Relaxed structures from a DFT study of HNEtMe adsorbed on bare Ir(111)

They can include metastable forms and reference structures, such as a clean host or a free molecule. Learned potentials proposed many of the starting structures, and made any amorphous part.

A slab (C3H9Ir64N), relaxed in rev-vdW-DF2 with the first 32 atoms held:
77
Lattice="10.9141 0 0 -5.4571 9.4519 0 0 0 28.182" pbc="T T F"
Ir 0 1.575 5.033
Ir 2.729 1.575 5.033
Ir 5.457 1.575 5.033
Ir 8.186 1.575 5.033
Ir -1.364 3.938 5.033
Ir 1.364 3.938 5.033
Ir 4.092 3.938 5.033
Ir 6.821 3.938 5.033
Ir -2.729 6.302 5.033
Ir 0 6.302 5.033
Ir 2.729 6.302 5.033
Ir 5.457 6.302 5.033
Ir -4.092 8.664 5.033
Ir -1.364 8.664 5.033
Ir 1.364 8.664 5.033
Ir 4.092 8.664 5.033
Ir 1.364 0.788 7.26
Ir 4.092 0.788 7.26
Ir 6.821 0.788 7.26
Ir 9.55 0.788 7.26
Ir 0 3.15 7.26
Ir 2.729 3.15 7.26
Ir 5.457 3.15 7.26
Ir 8.186 3.15 7.26
Ir -1.364 5.514 7.26
Ir 1.364 5.514 7.26
Ir 4.092 5.514 7.26
Ir 6.821 5.514 7.26
Ir -2.729 7.877 7.26
Ir 0 7.877 7.26
Ir 2.729 7.877 7.26
Ir 5.457 7.877 7.26
Ir -1.357 2.359 9.447
Ir 1.368 2.36 9.447
Ir -2.719 4.723 9.45
Ir 4.095 7.085 9.449
Ir -5.451 9.449 9.449
Ir 2.733 9.446 9.45
Ir 4.098 2.36 9.452
Ir 6.827 2.36 9.451
Ir 0.005 4.735 9.48
Ir 2.728 4.724 9.451
Ir 5.461 4.722 9.452
Ir -4.085 7.085 9.45
Ir -1.349 7.078 9.476
Ir 1.355 7.079 9.478
Ir -2.72 9.446 9.453
Ir 0.005 9.446 9.45
Ir 0.004 1.571 11.639
Ir 2.729 1.575 11.638
Ir 5.463 1.578 11.638
Ir 8.191 1.573 11.641
Ir -1.375 3.918 11.634
Ir 1.383 3.916 11.636
Ir 4.097 3.935 11.641
Ir 6.824 3.934 11.639
Ir -2.746 6.293 11.632
Ir 2.755 6.295 11.629
Ir 5.46 6.3 11.638
Ir -4.094 8.662 11.638
Ir -1.365 8.686 11.636
Ir 1.375 8.681 11.634
Ir 4.098 8.662 11.638
Ir 0.005 6.309 11.759
H -0.018 5.069 13.958
N -0.011 6.099 13.959
H -2.105 6.187 14.111
H -1.223 8.596 14.05
H 2.084 6.003 14.222
H 1.372 7.609 14.52
C -1.238 6.522 14.709
C 1.223 6.531 14.657
C -1.32 8.008 14.985
H -2.305 8.242 15.412
H -1.25 5.956 15.659
H 1.147 6.293 15.732
H -0.548 8.358 15.685

A slab (C3H9Ir64N), relaxed in vdW-DF2 with the first 32 atoms held:
77
Lattice="11.2731 0 0 -5.6365 9.7628 0 0 0 29.1088" pbc="T T F"
Ir 0 1.627 5.198
Ir 2.818 1.627 5.198
Ir 5.637 1.627 5.198
Ir 8.455 1.627 5.198
Ir -1.409 4.068 5.198
Ir 1.409 4.068 5.198
Ir 4.227 4.068 5.198
Ir 7.045 4.068 5.198
Ir -2.818 6.509 5.198
Ir 0 6.509 5.198
Ir 2.818 6.509 5.198
Ir 5.637 6.509 5.198
Ir -4.227 8.949 5.198
Ir -1.409 8.949 5.198
Ir 1.409 8.949 5.198
Ir 4.227 8.949 5.198
Ir 1.409 0.814 7.499
Ir 4.227 0.814 7.499
Ir 7.045 0.814 7.499
Ir 9.864 0.814 7.499
Ir 0 3.254 7.499
Ir 2.818 3.254 7.499
Ir 5.637 3.254 7.499
Ir 8.455 3.254 7.499
Ir -1.409 5.695 7.499
Ir 1.409 5.695 7.499
Ir 4.227 5.695 7.499
Ir 7.045 5.695 7.499
Ir -2.818 8.136 7.499
Ir 0 8.136 7.499
Ir 2.818 8.136 7.499
Ir 5.637 8.136 7.499
Ir 0.002 -0.001 9.754
Ir -1.404 2.44 9.752
Ir 1.409 2.44 9.752
Ir 4.23 2.44 9.757
Ir 7.048 2.44 9.757
Ir -2.81 4.881 9.754
Ir 0.002 4.895 9.793
Ir 2.812 4.883 9.756
Ir 5.638 4.879 9.757
Ir -4.222 7.321 9.755
Ir -1.394 7.311 9.79
Ir 1.393 7.312 9.793
Ir 4.226 7.321 9.753
Ir -2.813 9.758 9.758
Ir 0.002 9.757 9.755
Ir 2.82 9.758 9.755
Ir 0.002 1.625 12.02
Ir 2.817 1.627 12.02
Ir 5.641 1.631 12.02
Ir 8.459 1.626 12.023
Ir -1.425 4.046 12.014
Ir 1.43 4.041 12.017
Ir 4.23 4.065 12.023
Ir 7.047 4.065 12.02
Ir -2.844 6.499 12.009
Ir 2.85 6.503 12.007
Ir 5.638 6.509 12.02
Ir -4.23 8.949 12.019
Ir 4.23 8.948 12.019
Ir -1.413 8.977 12.013
Ir 1.419 8.974 12.014
Ir 0.004 6.521 12.174
H 0.088 5.289 14.48
N 0.025 6.308 14.483
H -2.075 6.256 14.681
H 2.131 6.343 14.744
H -1.387 8.73 14.657
H 1.333 7.894 15.048
C 1.254 6.817 15.182
C -1.236 6.639 15.265
C -1.423 8.126 15.569
H -2.407 8.272 16.02
H -1.191 6.069 16.201
H 1.202 6.579 16.25
H -0.672 8.506 16.263
